Relaxed structures: P6/mmm TaB2(10-11) on P-3m1 Sb2Te(0001)

5 cells of TaB2(10-11) on 4 of Sb2Te(0001), with [4-51-3] along [11-20]; the film is strained by +1.5% and −3.0% in the plane and +0.7% along its normal. The learned potential PET-MAD placed the film on the substrate, for up to three pairs of terminations. DFT then relaxed up to 6 Å on each side of the interface, with the rest of the substrate held and the rest of the film rigid, and the same atoms of each slab alone.

The interface (60 B, 24 Sb, 30 Ta and 12 Te atoms), relaxed in r2SCAN+rVV10:
126
Lattice="8.6315 0 0 -4.3157 7.4751 0 0 0 43.2" pbc="T T F"
Te 0 2.493 7.384
Te 4.316 2.493 7.384
Te -2.158 6.23 7.384
Te 2.158 6.23 7.384
Sb 2.163 1.25 9.062
Sb 6.478 1.25 9.062
Sb 0.005 4.988 9.062
Sb 4.32 4.988 9.062
Te 0.001 0.002 11.026
Te 4.316 0.002 11.026
Te -2.157 3.739 11.026
Te 2.158 3.739 11.026
Sb 0 2.492 12.945
Sb 4.316 2.492 12.945
Sb -2.158 6.229 12.945
Sb 2.158 6.229 12.945
Te 2.158 1.246 14.636
Te 6.474 1.246 14.636
Te 0 4.983 14.636
Te 4.316 4.983 14.636
Sb 0 0 17.186
Sb 4.316 0 17.186
Sb -2.158 3.737 17.186
Sb 2.158 3.737 17.186
Sb 0.01 2.466 18.69
Sb 4.34 2.478 18.697
Sb -2.153 6.252 18.685
Sb 2.13 6.187 18.812
Sb -0.073 4.807 20.842
Sb 4.347 5.048 20.806
Sb 2.265 1.36 20.947
Sb 6.508 1.04 21.282
Sb 2.185 3.94 22.385
Sb -0.111 7.195 22.43
Sb -4.021 7.416 22.461
Sb 6.15 3.542 22.697
B 3.458 1.186 24.832
B 0.84 2.651 24.843
B -1.685 4.228 24.791
B 4.307 5.639 24.865
B 1.727 7.166 24.85
Ta 1.199 0.327 25.208
Ta 7.285 1.816 25.24
Ta 4.678 3.311 25.212
Ta 2.112 4.792 25.181
Ta -0.474 6.35 25.186
B 5.063 0.971 25.314
B 2.451 2.43 25.285
B -0.114 3.958 25.299
B -2.717 5.46 25.336
B 3.305 6.917 25.316
B 8.205 0.441 26.888
B 5.611 1.935 26.879
B 3.023 3.435 26.877
B 0.438 4.93 26.865
B -2.154 6.425 26.871
Ta 3.386 1.081 27.244
Ta 0.808 2.581 27.247
Ta -1.78 4.075 27.227
Ta 1.663 7.052 27.248
Ta 4.254 5.56 27.26
B 1.16 0.204 27.574
B 7.201 1.7 27.567
B 4.616 3.195 27.562
B 2.024 4.691 27.562
B -0.565 6.185 27.567
B 1.736 1.2 28.969
B -0.855 2.699 28.96
B 5.193 4.186 28.965
B 2.594 5.68 28.974
B 0.005 7.174 28.967
Ta 8.139 0.324 29.329
Ta 5.549 1.819 29.338
Ta 2.953 3.317 29.336
Ta 0.367 4.813 29.338
Ta -2.228 6.304 29.339
B 3.31 0.938 29.673
B 0.721 2.433 29.673
B -1.869 3.928 29.673
B 4.173 5.423 29.673
B 1.584 6.918 29.673
B 6.466 0.424 31.068
B 3.877 1.919 31.068
B 1.287 3.414 31.068
B -1.302 4.909 31.068
B 4.74 6.404 31.068
Ta 1.64 1.034 31.415
Ta -0.949 2.529 31.415
Ta 5.093 4.024 31.415
Ta 2.503 5.519 31.415
Ta -0.086 7.014 31.415
B 8.038 0.156 31.764
B 5.449 1.651 31.764
B 2.859 3.146 31.764
B 0.27 4.641 31.764
B -2.32 6.136 31.764
B -0.018 1.152 33.151
B 6.024 2.647 33.151
B 3.435 4.142 33.151
B 0.845 5.637 33.151
B -1.744 7.132 33.151
Ta 6.379 0.268 33.495
Ta 3.79 1.763 33.495
Ta 1.2 3.258 33.495
Ta -1.389 4.753 33.495
Ta 4.653 6.248 33.495
B 1.573 0.916 33.834
B -1.017 2.411 33.834
B 5.025 3.906 33.834
B 2.436 5.401 33.834
B -0.154 6.896 33.834
B 4.722 0.388 35.515
Ta -0.098 1.009 35.481
B 2.132 1.883 35.515
Ta 5.944 2.504 35.481
B -0.457 3.378 35.515
Ta 3.354 3.999 35.481
B 5.585 4.873 35.515
Ta 0.765 5.494 35.481
B 2.996 6.368 35.515
Ta -1.825 6.989 35.481
B 6.345 0.207 35.895
B 3.755 1.702 35.895
B 1.166 3.197 35.895
B -1.424 4.692 35.895
B 4.618 6.188 35.895

The strained slab of P6/mmm TaB2(10-11) alone (60 B and 30 Ta atoms), relaxed in r2SCAN+rVV10:
90
Lattice="8.6315 0 0 -4.3157 7.4751 0 0 0 25.6" pbc="T T F"
B 3.407 1.115 7.25
B 0.819 2.609 7.248
B -1.772 4.103 7.244
B 4.269 5.599 7.244
B 1.68 7.096 7.248
B -0.157 3.91 7.54
B -2.747 5.407 7.498
B 3.294 6.901 7.543
B 5.02 0.921 7.552
B 2.432 2.415 7.554
Ta 1.207 0.29 7.676
Ta 7.25 1.788 7.676
Ta 4.661 3.286 7.675
Ta 2.068 4.779 7.676
Ta -0.523 6.272 7.675
B 8.182 0.414 9.338
B 5.592 1.908 9.336
B 3.002 3.403 9.336
B 0.413 4.899 9.338
B -2.176 6.394 9.34
Ta 3.374 1.057 9.676
Ta 0.785 2.553 9.675
Ta -1.804 4.049 9.674
Ta 4.238 5.544 9.674
Ta 1.649 7.038 9.675
B 1.146 0.187 10.001
B 7.187 1.682 10.001
B 4.598 3.178 9.999
B 2.008 4.672 10.001
B -0.581 6.168 10.001
B 1.725 1.193 11.401
B -0.864 2.688 11.4
B 5.178 4.183 11.4
B 2.589 5.677 11.4
B 0 7.172 11.401
Ta 8.127 0.32 11.765
Ta 5.538 1.815 11.765
Ta 2.949 3.31 11.765
Ta 0.359 4.805 11.765
Ta -2.23 6.301 11.765
B 3.301 0.931 12.107
B 0.711 2.426 12.107
B -1.878 3.921 12.107
B 4.164 5.416 12.107
B 1.575 6.911 12.107
B 6.456 0.417 13.502
B 3.867 1.912 13.502
B 1.277 3.407 13.502
B -1.312 4.902 13.502
B 4.73 6.397 13.502
Ta 1.631 1.027 13.848
Ta -0.959 2.522 13.848
Ta 5.083 4.017 13.848
Ta 2.494 5.512 13.848
Ta -0.096 7.007 13.848
B 8.028 0.149 14.197
B 5.439 1.644 14.197
B 2.85 3.139 14.197
B 0.26 4.634 14.197
B -2.329 6.129 14.197
B -0.027 1.145 15.584
B 6.015 2.64 15.584
B 3.425 4.135 15.584
B 0.836 5.63 15.584
B -1.754 7.125 15.584
Ta 6.369 0.261 15.928
Ta 3.78 1.756 15.928
Ta 1.191 3.251 15.928
Ta -1.399 4.746 15.928
Ta 4.643 6.241 15.928
B 1.563 0.909 16.267
B -1.026 2.404 16.267
B 5.016 3.899 16.267
B 2.426 5.394 16.267
B -0.163 6.889 16.267
B 4.712 0.381 17.948
Ta -0.108 1.002 17.915
B 2.123 1.876 17.948
Ta 5.934 2.497 17.915
B -0.467 3.371 17.948
Ta 3.345 3.992 17.915
B 5.575 4.866 17.948
Ta 0.755 5.487 17.915
B 2.986 6.361 17.948
Ta -1.834 6.982 17.915
B 6.335 0.2 18.329
B 3.746 1.695 18.329
B 1.156 3.19 18.329
B -1.433 4.686 18.329
B 4.609 6.181 18.329

The interface (60 B, 24 Sb, 30 Ta and 12 Te atoms), relaxed in r2SCAN+rVV10:
126
Lattice="8.6315 0 0 -4.3157 7.4751 0 0 0 43.2" pbc="T T F"
Sb 0.004 0.003 7.25
Sb 4.32 0.003 7.25
Sb -2.154 3.74 7.25
Sb 2.162 3.74 7.25
Sb 0.005 2.499 8.765
Sb 4.321 2.499 8.765
Sb -2.152 6.237 8.765
Sb 2.163 6.237 8.765
Sb 2.154 1.243 11.067
Sb 6.47 1.243 11.067
Sb -0.004 4.981 11.067
Sb 4.312 4.981 11.067
Sb 0 0 12.581
Sb 4.316 0 12.581
Sb -2.158 3.737 12.581
Sb 2.158 3.737 12.581
Te 0 2.492 15.132
Te 4.316 2.492 15.132
Te -2.158 6.229 15.132
Te 2.158 6.229 15.132
Sb 2.158 1.246 16.822
Sb 6.474 1.246 16.822
Sb 0 4.983 16.822
Sb 4.316 4.983 16.822
Te 0.021 0.076 18.76
Te 6.434 3.674 18.752
Te 2.239 3.765 18.789
Te 0 7.394 18.833
Sb 4.349 2.537 20.599
Sb 0.021 2.357 20.694
Sb 2.104 6.278 20.749
Sb -2.2 6.156 20.835
Te 2.045 1.057 22.4
Te 6.617 1.32 22.406
Te -0.024 5.247 22.495
Te 4.087 4.67 22.84
B 3.725 1.176 24.942
B 1.135 2.671 24.948
B 4.629 5.726 24.903
B -1.47 4.144 24.951
B 1.992 7.126 24.962
Ta 1.525 0.356 25.272
Ta 7.522 1.818 25.291
Ta 4.958 3.312 25.315
Ta 2.372 4.802 25.315
Ta -0.194 6.285 25.275
B 5.312 0.939 25.369
B 2.735 2.447 25.41
B 0.134 3.918 25.41
B -2.427 5.448 25.413
B 3.601 6.951 25.402
B -0.154 0.437 26.961
B 5.889 1.926 26.979
B 3.296 3.421 26.972
B 0.704 4.92 26.974
B -1.878 6.417 26.958
Ta 3.667 1.062 27.338
Ta 1.07 2.564 27.339
Ta -1.517 4.058 27.347
Ta 4.533 5.568 27.331
Ta 1.938 7.05 27.351
B 1.434 0.197 27.658
B 7.476 1.69 27.661
B 4.887 3.189 27.661
B 2.299 4.682 27.656
B -0.292 6.178 27.656
B 2.006 1.184 29.061
B -0.582 2.681 29.066
B 5.457 4.183 29.06
B 2.873 5.674 29.06
B 0.279 7.168 29.066
Ta 8.408 0.32 29.431
Ta 5.821 1.811 29.429
Ta 3.23 3.311 29.427
Ta 0.637 4.806 29.428
Ta -1.947 6.3 29.432
B 3.583 0.929 29.769
B 0.993 2.424 29.769
B -1.596 3.919 29.769
B 4.446 5.414 29.769
B 1.856 6.909 29.769
B 6.738 0.415 31.164
B 4.149 1.91 31.164
B 1.56 3.405 31.164
B -1.03 4.9 31.164
B -3.619 6.395 31.164
Ta 1.913 1.026 31.511
Ta -0.677 2.521 31.511
Ta 5.365 4.016 31.511
Ta 2.776 5.511 31.511
Ta 0.186 7.006 31.511
B 8.31 0.147 31.86
B 5.721 1.642 31.86
B 3.131 3.137 31.86
B 0.542 4.632 31.86
B -2.047 6.127 31.86
B 0.255 1.143 33.247
B 6.297 2.638 33.247
B 3.707 4.133 33.247
B 1.118 5.628 33.247
B -1.472 7.123 33.247
Ta 6.651 0.26 33.59
Ta 4.062 1.755 33.59
Ta 1.472 3.25 33.59
Ta -1.117 4.745 33.59
Ta 4.925 6.24 33.59
B 1.845 0.907 33.93
B -0.744 2.403 33.93
B 5.298 3.898 33.93
B 2.708 5.393 33.93
B 0.119 6.888 33.93
B 4.994 0.38 35.611
Ta 0.174 1 35.577
B 2.405 1.875 35.611
Ta 6.216 2.495 35.577
B -0.185 3.37 35.611
Ta 3.627 3.99 35.577
B -2.774 4.865 35.611
Ta 1.037 5.486 35.577
B 3.268 6.36 35.611
Ta -1.552 6.981 35.577
B 6.617 0.199 35.991
B 4.028 1.694 35.991
B 1.438 3.189 35.991
B -1.151 4.684 35.991
B 4.891 6.179 35.991
